Relaxed structures from a DFT study of SiHN(CH3)2 adsorbed on Sc/Si-terminated ScSi(010) (axes c < a < b)

They can include metastable forms and reference structures, such as a clean host or a free molecule. Learned potentials proposed many of the starting structures, and made any amorphous part.

A slab (C2H7NSc32Si33), relaxed in rev-vdW-DF2 with the first 32 atoms held:
75
Lattice="10.8048 0 0 -0.896 10.7675 0 0 0 25" pbc="T T F"
Sc 0.619 0.673 6
Sc 6.022 0.673 6
Sc 3.096 3.365 6
Sc 8.499 3.365 6
Sc 0.171 6.057 6
Sc 5.574 6.057 6
Sc 2.648 8.749 6
Sc 8.051 8.749 6
Si 3.321 0.673 6.562
Si 8.723 0.673 6.562
Si 0.395 3.365 6.562
Si 5.798 3.365 6.562
Si 2.873 6.057 6.562
Si 8.275 6.057 6.562
Si -0.053 8.749 6.562
Si 5.35 8.749 6.562
Si 4.559 2.019 8.182
Si 9.961 2.019 8.182
Si 1.634 4.711 8.182
Si 7.036 4.711 8.182
Si 4.111 7.403 8.182
Si 9.514 7.403 8.182
Si 1.186 10.095 8.182
Si 6.588 10.095 8.182
Sc 1.858 2.019 8.744
Sc 7.26 2.019 8.744
Sc 4.335 4.711 8.744
Sc 9.738 4.711 8.744
Sc 1.41 7.403 8.744
Sc 6.812 7.403 8.744
Sc 3.887 10.095 8.744
Sc 9.289 10.095 8.744
Sc 4.552 2.033 10.94
Sc 9.95 1.997 10.939
Sc 1.646 4.707 10.924
Sc 4.14 7.412 10.947
Sc 9.513 7.399 10.944
Sc 1.189 10.116 10.933
Sc 6.595 10.092 10.944
Sc 7.02 4.716 10.955
Si 9.708 4.671 11.441
Si 1.458 7.44 11.449
Si 1.854 2.027 11.507
Si 7.253 2.024 11.499
Si 4.332 4.73 11.532
Si 6.823 7.395 11.536
Si 3.89 10.102 11.489
Si 9.295 10.085 11.504
Si 0.196 6.043 12.906
Si 2.654 8.763 13.14
Si 0.618 0.665 13.161
Si 6.019 0.68 13.159
Si 3.085 3.378 13.157
Si 8.477 3.369 13.153
Si 5.568 6.065 13.21
Si 8.054 8.752 13.173
Sc 3.325 0.677 13.575
Sc 8.721 0.679 13.582
Sc 0.354 3.39 13.601
Sc 5.793 3.361 13.591
Sc -0.049 8.715 13.579
Sc 5.346 8.768 13.588
Sc 2.773 6.087 13.745
Sc 8.366 6.062 13.687
Si 0.033 5.774 15.235
H 0.408 4.23 15.447
N 1.793 6.214 15.868
H 1.295 8.279 15.971
H 2.483 4.237 16.246
C 1.797 7.507 16.574
H 2.831 7.855 16.743
C 2.41 5.206 16.758
H 3.426 5.533 17.039
H 1.278 7.434 17.55
H 1.825 5.07 17.689

A slab (C2H7NSc32Si33), relaxed in rev-vdW-DF2 with the first 32 atoms held:
75
Lattice="10.8048 0 0 -0.896 10.7675 0 0 0 25" pbc="T T F"
Sc 0.619 0.673 6
Sc 6.022 0.673 6
Sc 3.096 3.365 6
Sc 8.499 3.365 6
Sc 0.171 6.057 6
Sc 5.574 6.057 6
Sc 2.648 8.749 6
Sc 8.051 8.749 6
Si 3.321 0.673 6.562
Si 8.723 0.673 6.562
Si 0.395 3.365 6.562
Si 5.798 3.365 6.562
Si 2.873 6.057 6.562
Si 8.275 6.057 6.562
Si -0.053 8.749 6.562
Si 5.35 8.749 6.562
Si 4.559 2.019 8.182
Si 9.961 2.019 8.182
Si 1.634 4.711 8.182
Si 7.036 4.711 8.182
Si 4.111 7.403 8.182
Si 9.514 7.403 8.182
Si 1.186 10.095 8.182
Si 6.588 10.095 8.182
Sc 1.858 2.019 8.744
Sc 7.26 2.019 8.744
Sc 4.335 4.711 8.744
Sc 9.738 4.711 8.744
Sc 1.41 7.403 8.744
Sc 6.812 7.403 8.744
Sc 3.887 10.095 8.744
Sc 9.289 10.095 8.744
Sc 9.95 2.022 10.925
Sc 1.646 4.733 10.939
Sc 7.044 4.696 10.941
Sc 4.105 7.405 10.944
Sc 9.51 7.381 10.933
Sc 1.187 10.099 10.944
Sc 6.561 10.086 10.947
Sc 4.576 2.014 10.955
Si 1.888 2.059 11.442
Si 9.242 10.057 11.449
Si 7.264 2 11.533
Si 4.342 4.706 11.499
Si 9.742 4.702 11.507
Si 1.405 7.412 11.504
Si 6.81 7.396 11.489
Si 3.877 10.103 11.536
Si 0.595 0.686 12.907
Si 8.046 8.735 13.14
Si 6.029 0.664 13.21
Si 3.119 3.361 13.154
Si 8.511 3.351 13.158
Si 5.577 6.05 13.159
Si 0.173 6.065 13.161
Si 2.646 8.745 13.172
Sc 0.436 3.34 13.601
Sc 5.803 3.368 13.591
Sc 2.875 6.051 13.582
Sc 8.271 6.052 13.575
Sc 5.354 8.729 13.588
Sc -0.055 8.782 13.579
Sc 8.825 0.643 13.747
Sc 3.231 0.668 13.686
Si 0.767 0.961 15.234
H 0.386 2.504 15.448
N 9.815 0.51 15.868
H 9.426 9.214 15.96
H 9.122 2.484 16.255
C 8.924 9.982 16.569
H 7.892 9.629 16.739
C 9.2 1.514 16.764
H 8.187 1.183 17.05
H 9.446 10.054 17.543
H 9.79 1.65 17.691

A slab (C2H7NSc32Si33), relaxed in rev-vdW-DF2 with the first 32 atoms held:
75
Lattice="10.8048 0 0 -0.896 10.7675 0 0 0 25" pbc="T T F"
Sc 0.619 0.673 6
Sc 6.022 0.673 6
Sc 3.096 3.365 6
Sc 8.499 3.365 6
Sc 0.171 6.057 6
Sc 5.574 6.057 6
Sc 2.648 8.749 6
Sc 8.051 8.749 6
Si 3.321 0.673 6.562
Si 8.723 0.673 6.562
Si 0.395 3.365 6.562
Si 5.798 3.365 6.562
Si 2.873 6.057 6.562
Si 8.275 6.057 6.562
Si -0.053 8.749 6.562
Si 5.35 8.749 6.562
Si 4.559 2.019 8.182
Si 9.961 2.019 8.182
Si 1.634 4.711 8.182
Si 7.036 4.711 8.182
Si 4.111 7.403 8.182
Si 9.514 7.403 8.182
Si 1.186 10.095 8.182
Si 6.588 10.095 8.182
Sc 1.858 2.019 8.744
Sc 7.26 2.019 8.744
Sc 4.335 4.711 8.744
Sc 9.738 4.711 8.744
Sc 1.41 7.403 8.744
Sc 6.812 7.403 8.744
Sc 3.887 10.095 8.744
Sc 9.289 10.095 8.744
Sc 4.562 2.019 10.944
Sc 9.982 2.032 10.939
Sc 1.636 4.704 10.944
Sc 4.104 7.373 10.947
Sc 9.498 7.409 10.941
Sc 1.164 10.089 10.933
Sc 6.593 10.082 10.924
Sc 7.029 4.726 10.955
Si 7.297 2.052 11.441
Si 3.853 10.043 11.449
Si 1.867 2.015 11.504
Si 4.343 4.701 11.536
Si 9.731 4.717 11.499
Si 1.403 7.399 11.488
Si 6.793 7.404 11.533
Si 9.28 10.098 11.508
Si 6.037 0.648 12.905
Si 2.634 8.742 13.139
Si 0.626 0.675 13.161
Si 3.092 3.361 13.173
Si 8.492 3.386 13.153
Si 0.164 6.059 13.159
Si 5.565 6.061 13.21
Si 8.036 8.759 13.158
Sc 3.354 0.672 13.579
Sc 8.694 0.711 13.601
Sc 0.388 3.367 13.582
Sc 2.852 6.059 13.588
Sc 8.278 6.061 13.591
Sc -0.057 8.744 13.576
Sc 5.8 3.273 13.687
Sc 5.311 8.846 13.745
Si 6.29 0.836 15.234
H 7.858 0.578 15.443
N 5.092 9.816 15.868
H 2.993 10.152 15.96
H 7.115 9.284 16.257
C 3.799 9.712 16.568
H 3.532 8.655 16.74
C 6.141 9.284 16.765
H 5.892 8.248 17.052
H 3.826 10.24 17.541
H 6.228 9.883 17.692

A slab (C2H7NSc32Si33), relaxed in rev-vdW-DF2 with the first 32 atoms held:
75
Lattice="10.8048 0 0 -0.896 10.7675 0 0 0 25" pbc="T T F"
Sc 0.619 0.673 6
Sc 6.022 0.673 6
Sc 3.096 3.365 6
Sc 8.499 3.365 6
Sc 0.171 6.057 6
Sc 5.574 6.057 6
Sc 2.648 8.749 6
Sc 8.051 8.749 6
Si 3.321 0.673 6.562
Si 8.723 0.673 6.562
Si 0.395 3.365 6.562
Si 5.798 3.365 6.562
Si 2.873 6.057 6.562
Si 8.275 6.057 6.562
Si -0.053 8.749 6.562
Si 5.35 8.749 6.562
Si 4.559 2.019 8.182
Si 9.961 2.019 8.182
Si 1.634 4.711 8.182
Si 7.036 4.711 8.182
Si 4.111 7.403 8.182
Si 9.514 7.403 8.182
Si 1.186 10.095 8.182
Si 6.588 10.095 8.182
Sc 1.858 2.019 8.744
Sc 7.26 2.019 8.744
Sc 4.335 4.711 8.744
Sc 9.738 4.711 8.744
Sc 1.41 7.403 8.744
Sc 6.812 7.403 8.744
Sc 3.887 10.095 8.744
Sc 9.289 10.095 8.744
Sc 4.561 2.016 10.938
Sc 9.966 2.026 10.942
Sc 1.633 4.71 10.937
Sc 7.034 4.702 10.938
Sc 4.104 7.397 10.934
Sc 1.19 10.096 10.943
Sc 6.591 10.095 10.945
Sc 9.508 7.41 10.953
Si 1.858 2.017 11.49
Si 7.265 2.016 11.509
Si 4.336 4.709 11.493
Si 9.735 4.716 11.501
Si 1.406 7.401 11.504
Si 6.791 7.378 11.471
Si 3.891 10.093 11.496
Si 9.297 10.107 11.489
Si 0.636 0.689 13.148
Si 8.024 8.746 13.072
Si 6.024 0.671 13.159
Si 3.095 3.361 13.152
Si 8.499 3.371 13.16
Si 0.17 6.056 13.155
Si 5.572 6.053 13.157
Si 2.658 8.745 13.151
Sc 3.322 0.672 13.579
Sc 8.75 0.657 13.641
Sc 0.399 3.364 13.579
Sc 5.788 3.367 13.576
Sc 2.874 6.046 13.572
Sc 8.274 6.068 13.607
Sc 5.345 8.742 13.587
Sc -0.06 8.772 13.638
Si 8.809 9.296 15.375
H 8.049 10.677 15.589
H 7.427 6.362 15.905
H 5.721 8.089 15.864
H 9.092 6.787 16.506
N 7.738 8.397 16.48
H 6.135 9.761 16.454
C 8.016 6.987 16.636
C 6.331 8.69 16.602
H 7.711 6.613 17.631
H 5.93 8.395 17.589
